Relaxed structures from a DFT study of an adlayer of HCOO on Rh(211)

They can include metastable forms and reference structures, such as a clean host or a free molecule. Learned potentials proposed many of the starting structures, and made any amorphous part.

A slab (C7H7O14Rh72), relaxed in rev-vdW-DF2 with the first 36 atoms held:
100
Lattice="10.4379 0 0 -2.0876 10.227 0 0 0 25" pbc="T T F"
Rh 9.394 0.852 6
Rh 7.307 2.557 6
Rh 5.219 4.261 6
Rh 3.131 5.966 6
Rh 1.044 7.67 6
Rh -1.044 9.375 6
Rh 3.479 0 6.778
Rh 1.392 1.704 6.778
Rh -0.696 3.409 6.778
Rh 7.654 5.114 6.778
Rh 5.567 6.818 6.778
Rh 3.479 8.523 6.778
Rh 5.915 0.852 7.556
Rh 3.827 2.557 7.556
Rh 1.74 4.261 7.556
Rh -0.348 5.966 7.556
Rh 8.002 7.67 7.556
Rh 5.915 9.375 7.556
Rh 0 0 8.334
Rh 8.35 1.704 8.334
Rh 6.263 3.409 8.334
Rh 4.175 5.114 8.334
Rh 2.088 6.818 8.334
Rh 0 8.523 8.334
Rh 2.436 0.852 9.112
Rh 0.348 2.557 9.112
Rh 8.698 4.261 9.112
Rh 6.611 5.966 9.112
Rh 4.523 7.67 9.112
Rh 2.436 9.375 9.112
Rh 6.959 0 9.89
Rh 4.871 1.704 9.89
Rh 2.783 3.409 9.89
Rh 0.696 5.114 9.89
Rh -1.392 6.818 9.89
Rh 6.959 8.523 9.89
Rh 7.299 2.547 10.643
Rh 5.21 4.256 10.644
Rh 1.04 7.663 10.624
Rh -1.05 9.367 10.628
Rh 9.369 0.852 10.666
Rh 3.13 5.939 10.668
Rh 1.375 1.681 11.41
Rh 9.743 3.392 11.438
Rh 7.641 5.098 11.433
Rh 5.548 6.813 11.437
Rh 3.456 8.503 11.412
Rh 1.374 10.202 11.433
Rh 5.896 0.834 12.234
Rh 3.819 2.521 12.207
Rh 1.736 4.243 12.242
Rh -0.349 5.953 12.199
Rh 7.994 7.663 12.217
Rh 5.908 9.357 12.205
Rh 8.371 1.751 12.997
Rh 6.259 3.41 12.959
Rh 4.212 5.138 13.001
Rh 2.081 6.819 12.959
Rh -0.008 8.51 12.951
Rh 8.35 10.22 12.952
Rh 2.41 0.809 13.736
Rh 6.64 5.992 13.746
Rh 2.398 9.353 13.742
Rh 0.388 2.542 13.756
Rh 8.717 4.3 13.75
Rh 4.493 7.717 13.752
Rh 4.874 1.708 14.428
Rh 0.735 5.16 14.441
Rh -1.354 6.874 14.434
Rh 7.006 8.567 14.434
Rh 2.729 3.326 14.533
Rh 4.819 10.168 14.518
O 7.966 1.706 15.1
O 4.158 4.826 15.113
O 1.799 0.279 15.667
O 0.141 1.836 15.735
O 3.847 7.365 15.745
O 2.05 8.757 15.714
O 8.362 3.796 15.781
O 6.169 5.575 15.759
C 8.008 2.615 15.996
C 5.048 5.074 15.996
C 0.847 0.902 16.214
C 2.839 7.932 16.254
O 4.795 1.843 16.502
O 0.687 5.446 16.489
O -1.121 6.824 16.484
O 6.915 8.753 16.496
O 2.753 2.839 16.608
O 4.895 9.795 16.611
H 7.701 2.32 17.014
H 4.794 4.827 17.041
C -0.214 6.146 17.042
C 3.762 2.266 17.105
C 5.917 9.239 17.104
H 0.597 0.585 17.246
H 2.616 7.672 17.308
H -0.199 6.171 18.149
H 3.755 2.127 18.205
H 5.948 9.169 18.21

A slab (C7H7O14Rh72), relaxed in rev-vdW-DF2 with the first 36 atoms held:
100
Lattice="10.4379 0 0 -2.0876 10.227 0 0 0 25" pbc="T T F"
Rh 9.394 0.852 6
Rh 7.307 2.557 6
Rh 5.219 4.261 6
Rh 3.131 5.966 6
Rh 1.044 7.67 6
Rh -1.044 9.375 6
Rh 3.479 0 6.778
Rh 1.392 1.704 6.778
Rh -0.696 3.409 6.778
Rh 7.654 5.114 6.778
Rh 5.567 6.818 6.778
Rh 3.479 8.523 6.778
Rh 5.915 0.852 7.556
Rh 3.827 2.557 7.556
Rh 1.74 4.261 7.556
Rh -0.348 5.966 7.556
Rh 8.002 7.67 7.556
Rh 5.915 9.375 7.556
Rh 0 0 8.334
Rh 8.35 1.704 8.334
Rh 6.263 3.409 8.334
Rh 4.175 5.114 8.334
Rh 2.088 6.818 8.334
Rh 0 8.523 8.334
Rh 2.436 0.852 9.112
Rh 0.348 2.557 9.112
Rh 8.698 4.261 9.112
Rh 6.611 5.966 9.112
Rh 4.523 7.67 9.112
Rh 2.436 9.375 9.112
Rh 6.959 0 9.89
Rh 4.871 1.704 9.89
Rh 2.783 3.409 9.89
Rh 0.696 5.114 9.89
Rh -1.392 6.818 9.89
Rh 6.959 8.523 9.89
Rh 9.392 0.852 10.618
Rh 3.125 5.957 10.629
Rh 7.292 2.552 10.653
Rh 5.217 4.246 10.658
Rh 1.023 7.661 10.669
Rh -1.046 9.358 10.654
Rh 1.372 1.686 11.441
Rh 9.733 3.391 11.435
Rh 7.64 5.115 11.43
Rh 5.545 6.796 11.443
Rh 3.462 8.498 11.413
Rh 1.39 10.208 11.433
Rh 5.912 0.843 12.217
Rh 3.816 2.546 12.208
Rh 1.745 4.238 12.212
Rh -0.351 5.955 12.225
Rh 7.986 7.686 12.208
Rh 5.893 9.357 12.186
Rh 10.419 0.017 12.955
Rh 8.363 1.69 12.953
Rh 6.296 3.457 12.991
Rh 4.164 5.117 12.974
Rh 2.083 6.79 12.973
Rh 0.034 8.556 13.017
Rh 2.424 0.87 13.742
Rh 8.714 4.261 13.736
Rh 4.499 7.639 13.747
Rh 2.489 9.359 13.74
Rh 0.343 2.541 13.771
Rh 6.6 6.027 13.764
Rh 7.012 0.046 14.415
Rh 2.834 3.45 14.44
Rh 0.724 5.111 14.434
Rh 6.978 8.611 14.416
Rh 4.808 1.596 14.509
Rh 8.982 6.748 14.51
O 6.104 3.184 15.09
O -0.216 8.359 15.123
O 1.966 0.284 15.735
O 8.196 3.638 15.728
O 4.016 7.303 15.757
O 2.333 8.827 15.781
O 0.113 2.319 15.859
C 7.055 3.187 15.949
O 6.324 5.832 15.877
C -0.326 9.307 15.984
C 3.073 7.945 16.299
O 7.437 0.299 16.442
O 0.459 4.513 16.388
O 7.137 9.131 16.433
O 3.034 3.257 16.509
O 8.412 6.487 16.486
O 4.428 1.46 16.569
C 0.207 3.298 16.652
C 7.224 6.113 16.714
H 6.817 2.775 16.944
H -0.617 9.005 17.003
C 6.346 9.955 16.975
C 3.681 2.337 17.087
H 2.874 7.706 17.363
H 0.053 3.066 17.724
H 6.947 6.01 17.783
H 6.542 10.197 18.038
H 3.584 2.298 18.191

A slab (C8H8O16Rh72), relaxed in rev-vdW-DF2 with the first 36 atoms held:
104
Lattice="10.4379 0 0 -2.0876 10.227 0 0 0 25" pbc="T T F"
Rh 9.394 0.852 6
Rh 7.307 2.557 6
Rh 5.219 4.261 6
Rh 3.131 5.966 6
Rh 1.044 7.67 6
Rh -1.044 9.375 6
Rh 3.479 0 6.778
Rh 1.392 1.704 6.778
Rh -0.696 3.409 6.778
Rh 7.654 5.114 6.778
Rh 5.567 6.818 6.778
Rh 3.479 8.523 6.778
Rh 5.915 0.852 7.556
Rh 3.827 2.557 7.556
Rh 1.74 4.261 7.556
Rh -0.348 5.966 7.556
Rh 8.002 7.67 7.556
Rh 5.915 9.375 7.556
Rh 0 0 8.334
Rh 8.35 1.704 8.334
Rh 6.263 3.409 8.334
Rh 4.175 5.114 8.334
Rh 2.088 6.818 8.334
Rh 0 8.523 8.334
Rh 2.436 0.852 9.112
Rh 0.348 2.557 9.112
Rh 8.698 4.261 9.112
Rh 6.611 5.966 9.112
Rh 4.523 7.67 9.112
Rh 2.436 9.375 9.112
Rh 6.959 0 9.89
Rh 4.871 1.704 9.89
Rh 2.783 3.409 9.89
Rh 0.696 5.114 9.89
Rh -1.392 6.818 9.89
Rh 6.959 8.523 9.89
Rh 9.38 0.853 10.637
Rh 5.216 4.246 10.637
Rh 3.117 5.966 10.638
Rh -1.047 9.359 10.637
Rh 7.284 2.535 10.681
Rh 1.021 7.649 10.681
Rh 1.374 1.681 11.417
Rh 9.722 3.404 11.425
Rh 7.653 5.098 11.422
Rh 5.549 6.795 11.417
Rh 3.458 8.517 11.426
Rh 1.39 10.211 11.422
Rh 5.936 0.841 12.223
Rh 3.814 2.535 12.209
Rh 1.737 4.229 12.191
Rh -0.327 5.954 12.221
Rh 7.988 7.649 12.208
Rh 5.911 9.344 12.191
Rh 4.161 5.096 12.931
Rh 8.336 10.209 12.93
Rh 8.397 1.736 12.987
Rh 6.287 3.459 12.991
Rh 2.134 6.848 12.989
Rh 0.022 8.571 12.993
Rh 2.417 0.868 13.741
Rh 0.363 2.555 13.729
Rh 6.592 5.981 13.742
Rh 4.538 7.668 13.73
Rh 8.73 4.317 13.772
Rh 2.467 9.43 13.772
Rh 2.81 3.423 14.411
Rh 6.984 8.537 14.411
Rh 4.8 1.651 14.496
Rh 0.693 5.018 14.512
Rh 8.976 6.766 14.495
Rh 4.867 10.132 14.512
O 8.197 1.555 15.102
O 5.997 3.274 15.097
O 1.934 6.669 15.103
O -0.266 8.389 15.098
O 1.845 0.303 15.735
O -0.132 2.01 15.717
O 6.021 5.416 15.735
O 4.044 7.123 15.718
O 8.473 4.1 15.939
C 5.774 4.213 15.945
O 2.211 9.214 15.94
C -0.49 9.327 15.946
C 9.139 1.651 15.966
C 2.877 6.765 15.967
O 4.634 1.154 16.499
O 2.747 3.477 16.494
O 8.811 6.267 16.498
O 6.921 8.59 16.494
O 0.746 4.538 16.604
O 4.921 9.652 16.604
C 8.594 5.049 16.76
C 2.33 10.163 16.761
H 5.358 3.897 16.919
H -0.907 9.012 16.919
H 8.873 1.396 17.007
H 2.61 6.513 17.009
C 1.719 3.905 17.097
C 5.894 9.019 17.097
H 8.483 4.797 17.833
H 2.221 9.91 17.834
H 1.685 3.719 18.19
H 5.86 8.832 18.191

A slab (C8H8O16Rh72), relaxed in rev-vdW-DF2 with the first 36 atoms held:
104
Lattice="10.4379 0 0 -2.0876 10.227 0 0 0 25" pbc="T T F"
Rh 9.394 0.852 6
Rh 7.307 2.557 6
Rh 5.219 4.261 6
Rh 3.131 5.966 6
Rh 1.044 7.67 6
Rh -1.044 9.375 6
Rh 3.479 0 6.778
Rh 1.392 1.704 6.778
Rh -0.696 3.409 6.778
Rh 7.654 5.114 6.778
Rh 5.567 6.818 6.778
Rh 3.479 8.523 6.778
Rh 5.915 0.852 7.556
Rh 3.827 2.557 7.556
Rh 1.74 4.261 7.556
Rh -0.348 5.966 7.556
Rh 8.002 7.67 7.556
Rh 5.915 9.375 7.556
Rh 0 0 8.334
Rh 8.35 1.704 8.334
Rh 6.263 3.409 8.334
Rh 4.175 5.114 8.334
Rh 2.088 6.818 8.334
Rh 0 8.523 8.334
Rh 2.436 0.852 9.112
Rh 0.348 2.557 9.112
Rh 8.698 4.261 9.112
Rh 6.611 5.966 9.112
Rh 4.523 7.67 9.112
Rh 2.436 9.375 9.112
Rh 6.959 0 9.89
Rh 4.871 1.704 9.89
Rh 2.783 3.409 9.89
Rh 0.696 5.114 9.89
Rh -1.392 6.818 9.89
Rh 6.959 8.523 9.89
Rh 9.376 0.847 10.646
Rh 5.219 4.242 10.648
Rh 3.131 5.967 10.614
Rh -1.047 9.359 10.646
Rh 7.29 2.532 10.696
Rh 1.027 7.666 10.65
Rh 1.375 1.678 11.434
Rh 9.722 3.398 11.432
Rh 7.652 5.095 11.427
Rh 5.548 6.799 11.433
Rh 3.467 8.507 11.431
Rh 1.38 10.226 11.429
Rh 5.909 0.835 12.236
Rh 3.814 2.562 12.201
Rh 1.727 4.243 12.181
Rh -0.329 5.959 12.195
Rh 7.987 7.658 12.204
Rh 5.913 9.347 12.205
Rh 4.158 5.117 12.939
Rh 2.105 6.809 12.944
Rh 8.347 10.218 12.95
Rh 8.382 1.719 13.031
Rh 6.295 3.453 13.012
Rh 0.024 8.57 12.983
Rh 0.361 2.552 13.741
Rh 6.586 5.99 13.746
Rh 2.446 9.362 13.745
Rh 2.437 0.905 13.764
Rh 8.749 4.311 13.766
Rh 4.505 7.643 13.759
Rh 2.809 3.49 14.408
Rh 0.773 5.166 14.407
Rh 7 8.537 14.431
Rh 4.797 1.633 14.508
Rh 8.985 6.754 14.481
Rh 4.819 10.115 14.526
O 8.256 1.434 15.138
O 6.056 3.234 15.113
O -0.216 8.347 15.069
O -0.103 2.034 15.719
O 6.076 5.384 15.74
O 1.877 8.733 15.734
O 4.162 7.273 15.807
O 2.178 0.72 15.87
O 8.6 4.078 15.931
C 9.213 1.561 15.995
C 5.873 4.175 15.97
C 0.719 8.33 15.95
O 7.564 9.171 16.231
O 2.949 3.965 16.433
O 1.196 5.4 16.435
O 4.261 1.367 16.486
O 8.842 6.254 16.488
O 4.535 9.422 16.457
C 3.071 0.993 16.716
C 4.238 8.206 16.655
C 8.701 5.025 16.755
H 0.439 7.951 16.947
H 8.996 1.26 17.032
H 5.532 3.858 16.97
C 2.165 4.794 16.979
H 6.815 7.639 17.377
C 7.331 8.625 17.41
H 4.035 7.929 17.709
H 2.788 0.883 17.781
H 8.65 4.763 17.83
H 2.34 5.006 18.051
O 7.66 9.161 18.456

A slab (C8H8O16Rh72), relaxed in rev-vdW-DF2 with the first 36 atoms held:
104
Lattice="10.4379 0 0 -2.0876 10.227 0 0 0 25" pbc="T T F"
Rh 9.394 0.852 6
Rh 7.307 2.557 6
Rh 5.219 4.261 6
Rh 3.131 5.966 6
Rh 1.044 7.67 6
Rh -1.044 9.375 6
Rh 3.479 0 6.778
Rh 1.392 1.704 6.778
Rh -0.696 3.409 6.778
Rh 7.654 5.114 6.778
Rh 5.567 6.818 6.778
Rh 3.479 8.523 6.778
Rh 5.915 0.852 7.556
Rh 3.827 2.557 7.556
Rh 1.74 4.261 7.556
Rh -0.348 5.966 7.556
Rh 8.002 7.67 7.556
Rh 5.915 9.375 7.556
Rh 0 0 8.334
Rh 8.35 1.704 8.334
Rh 6.263 3.409 8.334
Rh 4.175 5.114 8.334
Rh 2.088 6.818 8.334
Rh 0 8.523 8.334
Rh 2.436 0.852 9.112
Rh 0.348 2.557 9.112
Rh 8.698 4.261 9.112
Rh 6.611 5.966 9.112
Rh 4.523 7.67 9.112
Rh 2.436 9.375 9.112
Rh 6.959 0 9.89
Rh 4.871 1.704 9.89
Rh 2.783 3.409 9.89
Rh 0.696 5.114 9.89
Rh -1.392 6.818 9.89
Rh 6.959 8.523 9.89
Rh 9.392 0.852 10.613
Rh 7.29 2.557 10.65
Rh 3.12 5.954 10.629
Rh 5.213 4.246 10.656
Rh 1.02 7.656 10.671
Rh -1.046 9.356 10.651
Rh 1.377 1.69 11.437
Rh 9.737 3.397 11.432
Rh 7.64 5.112 11.433
Rh 5.543 6.801 11.447
Rh 3.463 8.498 11.412
Rh 1.383 10.209 11.429
Rh 5.914 0.842 12.201
Rh 3.808 2.541 12.211
Rh 1.747 4.241 12.229
Rh -0.348 5.942 12.241
Rh 7.987 7.683 12.203
Rh 5.905 9.368 12.174
Rh 10.429 0.016 12.946
Rh 8.361 1.703 12.941
Rh 6.28 3.452 12.982
Rh 4.165 5.118 12.958
Rh 2.079 6.791 12.962
Rh 0.032 8.541 13.005
Rh 2.421 0.875 13.747
Rh 0.31 2.512 13.75
Rh 8.72 4.26 13.745
Rh 4.514 7.668 13.736
Rh 2.489 9.366 13.716
Rh 6.594 6.028 13.759
Rh 7.036 0.082 14.399
Rh 6.994 8.621 14.407
Rh 4.82 1.584 14.504
Rh 2.846 3.385 14.513
Rh 0.673 5.102 14.538
Rh 8.962 6.738 14.517
O 6.022 3.233 15.079
O -0.179 8.3 15.1
O 2.598 5.272 15.468
O 1.955 0.22 15.724
O 8.125 3.624 15.713
O -0.029 2.143 15.777
O 4.245 7.693 15.829
O 2.341 8.911 15.754
C 6.975 3.213 15.941
O 6.281 5.841 15.872
C -0.296 9.238 15.973
O 7.51 0.386 16.409
O 0.193 4.324 16.409
C 3.266 8.299 16.354
O 7.184 9.185 16.404
O 8.362 6.507 16.488
O 4.516 1.322 16.569
O 2.78 2.78 16.55
C 0.004 3.094 16.613
C 7.174 6.14 16.715
C 2.915 5.449 16.761
H 6.724 2.817 16.94
C 6.417 10.037 16.939
H 3.925 5.047 16.979
H -0.553 8.916 16.995
C 3.568 1.963 17.103
H 3.206 8.28 17.457
O 2.231 6.044 17.564
H -0.159 2.807 17.671
H 6.888 6.062 17.783
H 8.721 0.071 17.994
H 3.417 1.799 18.189

A slab (C8H8O16Rh72), relaxed in rev-vdW-DF2 with the first 36 atoms held:
104
Lattice="10.4379 0 0 -2.0876 10.227 0 0 0 25" pbc="T T F"
Rh 9.394 0.852 6
Rh 7.307 2.557 6
Rh 5.219 4.261 6
Rh 3.131 5.966 6
Rh 1.044 7.67 6
Rh -1.044 9.375 6
Rh 3.479 0 6.778
Rh 1.392 1.704 6.778
Rh -0.696 3.409 6.778
Rh 7.654 5.114 6.778
Rh 5.567 6.818 6.778
Rh 3.479 8.523 6.778
Rh 5.915 0.852 7.556
Rh 3.827 2.557 7.556
Rh 1.74 4.261 7.556
Rh -0.348 5.966 7.556
Rh 8.002 7.67 7.556
Rh 5.915 9.375 7.556
Rh 0 0 8.334
Rh 8.35 1.704 8.334
Rh 6.263 3.409 8.334
Rh 4.175 5.114 8.334
Rh 2.088 6.818 8.334
Rh 0 8.523 8.334
Rh 2.436 0.852 9.112
Rh 0.348 2.557 9.112
Rh 8.698 4.261 9.112
Rh 6.611 5.966 9.112
Rh 4.523 7.67 9.112
Rh 2.436 9.375 9.112
Rh 6.959 0 9.89
Rh 4.871 1.704 9.89
Rh 2.783 3.409 9.89
Rh 0.696 5.114 9.89
Rh -1.392 6.818 9.89
Rh 6.959 8.523 9.89
Rh 5.215 4.255 10.629
Rh 1.041 7.655 10.641
Rh -1.056 9.375 10.637
Rh 9.369 0.833 10.679
Rh 7.284 2.542 10.683
Rh 3.11 5.96 10.651
Rh 1.372 1.695 11.424
Rh 9.744 3.392 11.419
Rh 7.648 5.097 11.419
Rh 5.543 6.802 11.431
Rh 3.478 8.505 11.427
Rh 1.38 10.206 11.414
Rh 5.904 0.825 12.229
Rh 3.821 2.534 12.197
Rh 1.769 4.242 12.201
Rh -0.356 5.957 12.203
Rh 8.002 7.645 12.19
Rh 5.926 9.354 12.225
Rh -0.008 8.517 12.935
Rh 0.035 0.027 12.983
Rh 8.387 1.754 13.001
Rh 6.27 3.439 12.979
Rh 4.171 5.117 12.95
Rh 2.122 6.846 12.981
Rh 2.435 0.83 13.724
Rh 8.721 4.289 13.743
Rh 6.607 5.99 13.726
Rh 2.421 9.387 13.743
Rh 0.4 2.606 13.766
Rh 4.554 7.669 13.774
Rh 2.832 3.431 14.426
Rh -1.352 6.841 14.411
Rh 4.798 1.591 14.507
Rh 0.66 5.062 14.479
Rh 6.957 8.43 14.505
Rh 4.801 10.135 14.51
O 8.122 1.549 15.093
O 5.801 3.393 15.105
O 1.866 6.66 15.086
O 8.182 10.098 15.107
O 1.948 0.3 15.71
O 6.183 5.5 15.728
O 1.838 8.798 15.727
O 8.335 3.671 15.782
O 4.302 7.397 15.894
C 1.613 7.592 15.935
O 0.273 2.409 15.969
C 8.077 2.464 15.984
C 5.807 4.337 15.968
C -1.308 10.178 15.965
O 3.03 3.174 16.521
O 0.513 4.597 16.492
O 9.025 6.902 16.493
O 4.633 9.564 16.488
O 4.42 1.375 16.56
O 7.036 7.984 16.605
C 4.419 8.337 16.724
C 0.377 3.374 16.774
H 1.197 7.264 16.904
H 7.791 2.128 16.999
H 5.481 4.094 16.994
H -1.569 9.923 17.007
C 3.638 2.213 17.084
C 8.007 7.352 17.099
H 4.307 8.067 17.793
H 0.321 3.131 17.855
H 3.481 2.112 18.178
H 7.984 7.184 18.195

A slab (C9H9O18Rh72), relaxed in rev-vdW-DF2 with the first 36 atoms held:
108
Lattice="10.4379 0 0 -2.0876 10.227 0 0 0 25" pbc="T T F"
Rh 9.394 0.852 6
Rh 7.307 2.557 6
Rh 5.219 4.261 6
Rh 3.131 5.966 6
Rh 1.044 7.67 6
Rh -1.044 9.375 6
Rh 3.479 0 6.778
Rh 1.392 1.704 6.778
Rh -0.696 3.409 6.778
Rh 7.654 5.114 6.778
Rh 5.567 6.818 6.778
Rh 3.479 8.523 6.778
Rh 5.915 0.852 7.556
Rh 3.827 2.557 7.556
Rh 1.74 4.261 7.556
Rh -0.348 5.966 7.556
Rh 8.002 7.67 7.556
Rh 5.915 9.375 7.556
Rh 0 0 8.334
Rh 8.35 1.704 8.334
Rh 6.263 3.409 8.334
Rh 4.175 5.114 8.334
Rh 2.088 6.818 8.334
Rh 0 8.523 8.334
Rh 2.436 0.852 9.112
Rh 0.348 2.557 9.112
Rh 8.698 4.261 9.112
Rh 6.611 5.966 9.112
Rh 4.523 7.67 9.112
Rh 2.436 9.375 9.112
Rh 6.959 0 9.89
Rh 4.871 1.704 9.89
Rh 2.783 3.409 9.89
Rh 0.696 5.114 9.89
Rh -1.392 6.818 9.89
Rh 6.959 8.523 9.89
Rh 9.389 0.84 10.629
Rh 7.296 2.548 10.614
Rh 5.203 4.252 10.639
Rh 3.12 5.952 10.669
Rh 1.023 7.653 10.669
Rh -1.067 9.363 10.676
Rh 1.388 1.69 11.417
Rh 9.717 3.395 11.426
Rh 7.644 5.094 11.422
Rh 5.554 6.813 11.415
Rh 3.462 8.525 11.422
Rh 1.395 10.217 11.417
Rh 5.939 0.85 12.207
Rh 3.827 2.541 12.222
Rh 1.727 4.243 12.202
Rh -0.338 5.941 12.218
Rh 7.999 7.642 12.216
Rh 5.91 9.361 12.202
Rh 8.331 1.704 12.913
Rh 6.269 3.386 12.923
Rh 0.009 0.031 12.964
Rh 4.207 5.129 12.958
Rh 2.126 6.867 12.98
Rh 0.033 8.566 12.982
Rh 2.474 0.866 13.745
Rh 0.327 2.584 13.714
Rh 8.686 4.258 13.748
Rh 6.62 5.956 13.725
Rh 4.525 7.717 13.733
Rh 2.461 9.424 13.752
Rh 4.894 1.754 14.503
Rh 2.697 3.278 14.521
Rh 0.663 5.012 14.504
Rh 8.972 6.727 14.488
Rh 6.892 8.398 14.511
Rh 4.936 10.224 14.519
O 7.876 10.185 15.048
O 4.099 4.737 15.051
O 1.888 6.691 15.076
O -0.248 8.35 15.071
O 6.812 1.893 15.502
O -0.196 2.07 15.684
O 6.118 5.383 15.731
O 3.958 7.233 15.738
O 1.993 0.244 15.758
O 8.42 4.037 15.818
C 9.921 0.895 15.929
C 5.009 4.869 15.945
O 2.246 9.247 15.913
C 2.789 6.857 15.967
C -0.351 9.266 15.957
O 4.474 1.205 16.485
O 8.782 6.179 16.462
O 2.334 3.054 16.576
O 0.687 4.615 16.599
O 6.602 8.098 16.562
O 4.908 9.6 16.552
C 8.526 4.956 16.674
C 2.299 10.201 16.738
C 6.926 2.222 16.793
H 9.585 0.634 16.943
H 4.747 4.519 16.961
H 2.492 6.623 17.005
H -0.684 8.931 16.958
H 6.168 2.97 17.093
C 1.438 3.75 17.13
C 5.676 8.77 17.101
O 7.748 1.796 17.579
H 8.374 4.658 17.729
H 2.234 9.931 17.812
H 1.308 3.592 18.221
H 5.538 8.619 18.191

A slab (C9H9O18Rh72), relaxed in rev-vdW-DF2 with the first 36 atoms held:
108
Lattice="10.4379 0 0 -2.0876 10.227 0 0 0 25" pbc="T T F"
Rh 9.394 0.852 6
Rh 7.307 2.557 6
Rh 5.219 4.261 6
Rh 3.131 5.966 6
Rh 1.044 7.67 6
Rh -1.044 9.375 6
Rh 3.479 0 6.778
Rh 1.392 1.704 6.778
Rh -0.696 3.409 6.778
Rh 7.654 5.114 6.778
Rh 5.567 6.818 6.778
Rh 3.479 8.523 6.778
Rh 5.915 0.852 7.556
Rh 3.827 2.557 7.556
Rh 1.74 4.261 7.556
Rh -0.348 5.966 7.556
Rh 8.002 7.67 7.556
Rh 5.915 9.375 7.556
Rh 0 0 8.334
Rh 8.35 1.704 8.334
Rh 6.263 3.409 8.334
Rh 4.175 5.114 8.334
Rh 2.088 6.818 8.334
Rh 0 8.523 8.334
Rh 2.436 0.852 9.112
Rh 0.348 2.557 9.112
Rh 8.698 4.261 9.112
Rh 6.611 5.966 9.112
Rh 4.523 7.67 9.112
Rh 2.436 9.375 9.112
Rh 6.959 0 9.89
Rh 4.871 1.704 9.89
Rh 2.783 3.409 9.89
Rh 0.696 5.114 9.89
Rh -1.392 6.818 9.89
Rh 6.959 8.523 9.89
Rh 9.379 0.845 10.642
Rh 3.133 5.953 10.647
Rh 1.032 7.666 10.644
Rh -1.043 9.363 10.646
Rh 7.299 2.534 10.674
Rh 5.207 4.244 10.657
Rh 3.47 0.003 11.43
Rh 1.376 1.686 11.426
Rh 9.719 3.395 11.432
Rh 7.642 5.093 11.425
Rh 5.548 6.811 11.423
Rh 3.466 8.511 11.425
Rh 5.893 0.848 12.239
Rh 3.821 2.557 12.227
Rh 1.721 4.251 12.19
Rh -0.337 5.95 12.194
Rh 7.996 7.665 12.189
Rh 5.923 9.358 12.195
Rh 2.1 6.816 12.949
Rh -2.084 10.225 12.943
Rh 8.367 1.725 13.013
Rh 6.264 3.391 12.981
Rh 4.202 5.149 12.979
Rh 0.026 8.559 12.98
Rh 2.438 0.89 13.746
Rh 0.365 2.557 13.733
Rh 8.695 4.289 13.749
Rh 6.617 5.984 13.709
Rh 4.518 7.704 13.755
Rh 2.444 9.37 13.751
Rh 0.745 5.16 14.408
Rh 7.012 8.548 14.42
Rh 2.709 3.385 14.507
Rh 8.977 6.735 14.469
Rh 4.83 10.15 14.51
Rh 4.859 1.681 14.575
O 8.29 1.421 15.109
O 4.105 4.886 15.056
O -0.176 8.248 15.06
O -0.104 2.081 15.716
O 6.125 5.602 15.693
O 1.903 8.666 15.722
O 2.028 0.556 15.756
O 8.471 4.051 15.833
O 5.879 2.883 15.859
C 5.027 5.051 15.944
O 4.21 7.421 15.85
C 0.768 8.2 15.93
C 9.225 1.577 15.984
O 7.601 9.215 16.194
O 8.737 6.211 16.441
O 4.095 1.134 16.46
O 0.98 5.189 16.478
O 4.565 9.562 16.476
C 2.898 0.78 16.642
O 2.308 3.358 16.579
C 8.509 4.986 16.68
C 4.279 8.348 16.699
H 0.517 7.744 16.903
H 9.005 1.284 17.022
H 4.787 4.787 16.982
C 6.249 2.505 17.075
C 1.615 4.278 17.09
H 6.416 1.423 17.213
H 6.919 7.719 17.433
C 7.436 8.703 17.403
H 2.576 0.622 17.689
H 8.321 4.705 17.731
H 4.086 8.079 17.755
O 6.414 3.319 17.976
H 1.555 4.296 18.196
O 7.829 9.278 18.404
